Relaxed point defects in Y2ZnSi3 (Fddd)

Each is one defect in a periodic cell, named by the atoms that it adds and removes. Nearby atoms may have rearranged, and its site needn't be the most stable one. Unless it was free, the lattice is the bulk crystal's, which may come from another functional.

One Y vacancy (Si36Y23Zn12), relaxed in r2SCAN:
71
Lattice="0 -6.9822 8.099 -12.0808 6.9822 0 -24.1616 13.9643 -16.1979" pbc="T T T"
Si -23.156 13.351 -14.163
Si -25.162 14.543 -14.121
Si -31.217 18.028 -14.146
Y -31.205 15.702 -12.178
Y -25.161 12.225 -12.135
Y -21.144 12.214 -12.124
Si -21.143 9.875 -10.154
Si -23.152 11.053 -10.206
Si -27.154 13.403 -10.165
Zn -25.163 9.892 -10.139
Zn -17.11 9.887 -10.129
Si -19.122 11.045 -10.082
Si -27.178 11.057 -10.082
Si -31.212 13.381 -10.082
Zn -33.228 14.546 -10.139
Si -29.189 14.549 -10.123
Y -27.179 8.728 -8.09
Y -23.155 8.728 -8.071
Y -19.131 8.728 -8.09
Y -15.135 8.739 -8.069
Y -33.207 12.25 -8.112
Y -29.195 12.219 -8.13
Y -25.184 12.188 -8.112
Y -21.118 12.188 -8.133
Zn -19.129 6.386 -6.067
Si -21.144 7.555 -6.109
Si -25.166 9.901 -6.109
Si -17.126 9.897 -6.113
Zn -27.181 11.07 -6.067
Si -23.153 11.087 -6.064
Si -15.093 6.41 -6.047
Si -17.123 7.557 -6.024
Si -29.186 9.898 -6.024
Si -21.147 9.895 -6.022
Y -27.17 8.73 -4.054
Y -23.155 8.728 -4.068
Y -19.14 8.725 -4.054
Y -17.114 5.237 -4.039
Y -13.085 5.241 -4.025
Y -9.068 5.23 -4.036
Si -15.099 4.073 -2.093
Si -7.075 4.053 -2.066
Si -19.13 6.4 -2.093
Si -11.077 6.402 -2.107
Si -5.04 2.906 -2.024
Si -15.107 6.411 -1.983
Zn -17.119 7.569 -2.03
Si -13.09 2.915 -1.946
Zn -9.097 2.883 -1.935
Si -11.084 4.072 -1.876
Si -23.145 6.402 -1.876
Zn -25.132 7.59 -1.935
Si -21.139 7.558 -1.946
Y -7.013 1.734 0.03
Y -17.114 5.237 -0.01
Y -13.111 5.267 -0.034
Si -13.083 0.596 1.845
Si -9.066 2.895 1.845
Zn -11.073 -0.548 1.943
Zn -11.075 4.039 1.943
Si -7.04 -0.59 2.036
Zn -3.016 -0.586 2.036
Si -9.049 0.576 2.011
Si -5.023 0.577 1.986
Si -13.099 2.915 2.011
Zn -19.132 4.077 2.036
Si -15.108 4.081 2.036
Y -11.074 1.746 4.012
Y -15.105 1.754 4.02
Y -5.034 -1.746 4.089
Si -13.086 0.598 6.044

One Zn vacancy (Si36Y24Zn11), relaxed in r2SCAN:
71
Lattice="0 -6.9822 8.099 -12.0808 6.9822 0 -24.1616 13.9643 -16.1979" pbc="T T T"
Si -23.155 13.367 -14.173
Si -31.216 18.034 -14.176
Y -31.225 15.697 -12.191
Y -25.168 12.21 -12.148
Y -21.14 12.21 -12.126
Si -23.157 11.04 -10.196
Si -27.176 13.391 -10.174
Zn -25.169 9.883 -10.127
Si -21.142 9.878 -10.13
Zn -17.114 9.888 -10.124
Si -27.173 11.054 -10.075
Si -19.129 11.051 -10.078
Si -31.215 13.391 -10.073
Si -23.155 13.381 -10.063
Zn -33.225 14.549 -10.094
Si -29.195 14.554 -10.124
Y -27.181 8.736 -8.077
Y -23.154 8.747 -8.057
Y -19.127 8.737 -8.08
Y -15.085 8.715 -8.056
Y -29.186 12.221 -8.126
Y -25.157 12.221 -8.113
Zn -19.127 6.395 -6.074
Si -15.044 6.425 -6.076
Si -12.891 7.44 -6.094
Si -21.139 7.573 -6.119
Si -25.109 9.934 -6.112
Zn -27.16 11.072 -6.074
Si -23.155 11.319 -6.074
Si -25.171 7.573 -6.029
Si -17.105 7.553 -6.03
Si -29.183 9.9 -6.028
Si -21.201 9.934 -6.036
Y -27.182 8.737 -4.068
Y -23.156 8.747 -4.091
Y -19.129 8.736 -4.071
Y -15.089 8.717 -4.085
Y -17.107 5.237 -4.045
Y -13.078 5.244 -4.012
Y -9.072 5.239 -4.035
Si -15.1 4.069 -2.071
Si -7.056 4.072 -2.073
Si -19.123 6.409 -2.078
Si -11.074 6.399 -2.085
Zn -25.166 7.567 -2.054
Si -21.138 7.572 -2.052
Si -13.087 2.896 -2.019
Zn -9.06 2.9 -2.021
Si -5.034 2.908 -2.025
Si -11.072 4.058 -1.953
Si -15.106 6.409 -1.971
Zn -17.114 7.571 -2.025
Y -11.071 1.722 0.013
Y -7.059 1.735 0.036
Y -21.151 5.244 -0.038
Y -17.122 5.237 -0.005
Y -13.089 5.228 -0.022
Y -9.061 5.228 -0.001
Si -7.104 -0.557 2.027
Zn -3.021 -0.587 2.024
Si -9.258 0.458 2.045
Si -5.043 0.571 1.98
Si -9.062 2.847 1.988
Si -17.127 2.917 1.978
Zn -19.15 4.09 2.024
Si -15.093 4.069 2.028
Zn -11.074 4.053 2.025
Si -13.086 2.847 2.061
Y -11.077 1.722 4.036
Y -5.043 -1.743 4.076
Si -13.091 0.589 6.101

One Si vacancy (Si35Y24Zn12), relaxed in r2SCAN:
71
Lattice="0 -6.9822 8.099 -12.0808 6.9822 0 -24.1616 13.9643 -16.1979" pbc="T T T"
Y -31.193 15.694 -12.184
Y -25.159 12.232 -12.144
Si -23.142 11.062 -10.179
Si -27.167 13.399 -10.171
Zn -25.155 9.904 -10.123
Si -21.124 9.892 -10.092
Si -27.164 11.058 -10.064
Si -31.194 13.397 -10.05
Zn -33.202 14.563 -10.122
Si -29.183 14.568 -10.111
Y -27.166 8.734 -8.071
Y -23.14 8.74 -8.075
Y -19.086 8.733 -8.097
Y -33.202 12.227 -8.098
Y -29.176 12.237 -8.115
Y -25.147 12.237 -8.104
Si -23.111 6.412 -6.076
Zn -19.117 6.417 -6.073
Si -15.094 6.415 -6.07
Si -21.115 7.658 -6.114
Si -25.131 9.93 -6.12
Si -23.057 11.038 -6.077
Si -31.189 11.07 -6.074
Zn -27.165 11.07 -6.073
Si -25.154 7.572 -6.025
Si -17.106 7.641 -6.038
Si -29.174 9.884 -6.024
Zn -20.891 10.047 -6.031
Y -17.095 5.259 -4.051
Y -27.161 8.732 -4.071
Y -23.133 8.747 -4.081
Y -19.08 8.739 -4.051
Y -21.119 5.245 -4.026
Y -13.061 5.255 -4.023
Zn -17.096 2.914 -2.063
Zn -9.041 2.914 -2.061
Si -15.09 4.076 -2.08
Si -19.106 6.415 -2.094
Si -13.073 2.918 -2.027
Si -19.104 4.078 -1.972
Si -11.053 4.079 -1.974
Si -23.144 6.42 -1.987
Si -15.088 6.415 -1.968
Zn -25.155 7.586 -2.029
Si -21.124 7.581 -2.037
Zn -17.096 7.579 -2.032
Y -21.126 5.274 -0.055
Y -11.058 1.748 0.015
Y -7.034 1.728 0.04
Y -15.102 1.774 0.043
Y -17.101 5.245 -0.016
Y -13.078 5.245 -0.019
Si -7.035 -0.91 2.027
Zn -11.048 -0.586 2.029
Zn -3.024 -0.584 2.027
Si -5.093 0.539 1.986
Si -13.065 0.592 1.976
Si -9.046 2.9 1.978
Si -17.334 3.066 2.005
Si -15.15 4.056 2.025
Zn -11.057 4.087 2.026
Si -8.981 0.531 2.062
Si -13.08 2.936 2.075
Y -11.054 1.746 4.035
Y -15.101 1.771 4.015
Y -9.041 -1.705 4.082
Y -5.022 -1.741 4.091
Si -7.027 -2.904 6.023
Si -11.051 -0.565 6.041
Si -5.014 -4.075 6.107
Si -13.068 0.606 6.082
